Relaxed structures from a DFT study of a stack of MoSe2, WSe2 and WSe2 (bottom to top) in AbA CaC BcB stacking; sites lettered from the bottom, anions in capitals, strained to a common lattice

They can include metastable forms, forms that only their symmetry keeps from distorting, and reference structures, such as a clean host or a free molecule. Many lattices were held, and may come from another functional.

A free-standing sheet (1 Mo, 6 Se and 2 W atoms), relaxed in r2SCAN+rVV10:
9
Lattice="2.8604 -1.6514 0 2.8604 1.6514 0 0 0 31" pbc="T T F"
Se 0 0 7.237
Mo 1.907 0 8.898
Se 0 0 10.558
Se 3.814 0 13.82
W 0 0 15.489
Se 3.814 0 17.156
Se 1.907 0 20.434
W 3.814 0 22.102
Se 1.907 0 23.769

A free-standing sheet (1 Mo, 6 Se and 2 W atoms), relaxed in rev-vdW-DF2:
9
Lattice="2.8555 -1.6486 0 2.8555 1.6486 0 0 0 31" pbc="T T F"
Se 0 0 7.275
Mo 1.904 0 8.952
Se 0 0 10.63
Se 3.807 0 13.795
W 0 0 15.484
Se 3.807 0 17.172
Se 1.904 0 20.356
W 3.807 0 22.045
Se 1.904 0 23.732

A free-standing sheet (1 Mo, 6 Se and 2 W atoms), relaxed in optB86b-vdW:
9
Lattice="2.8534 -1.6474 0 2.8534 1.6474 0 0 0 31" pbc="T T F"
Se 0 0 7.259
Mo 1.902 0 8.937
Se 0 0 10.615
Se 3.805 0 13.794
W 0 0 15.484
Se 3.805 0 17.172
Se 1.902 0 20.37
W 3.805 0 22.061
Se 1.902 0 23.748

A free-standing sheet (1 Mo, 6 Se and 2 W atoms), relaxed in LDA:
9
Lattice="2.8144 -1.6249 0 2.8144 1.6249 0 0 0 31" pbc="T T F"
Se 0 0 7.427
Mo 1.876 0 9.088
Se 0 0 10.749
Se 3.753 0 13.805
W 0 0 15.48
Se 3.753 0 17.153
Se 1.876 0 20.236
W 3.753 0 21.911
Se 1.876 0 23.582
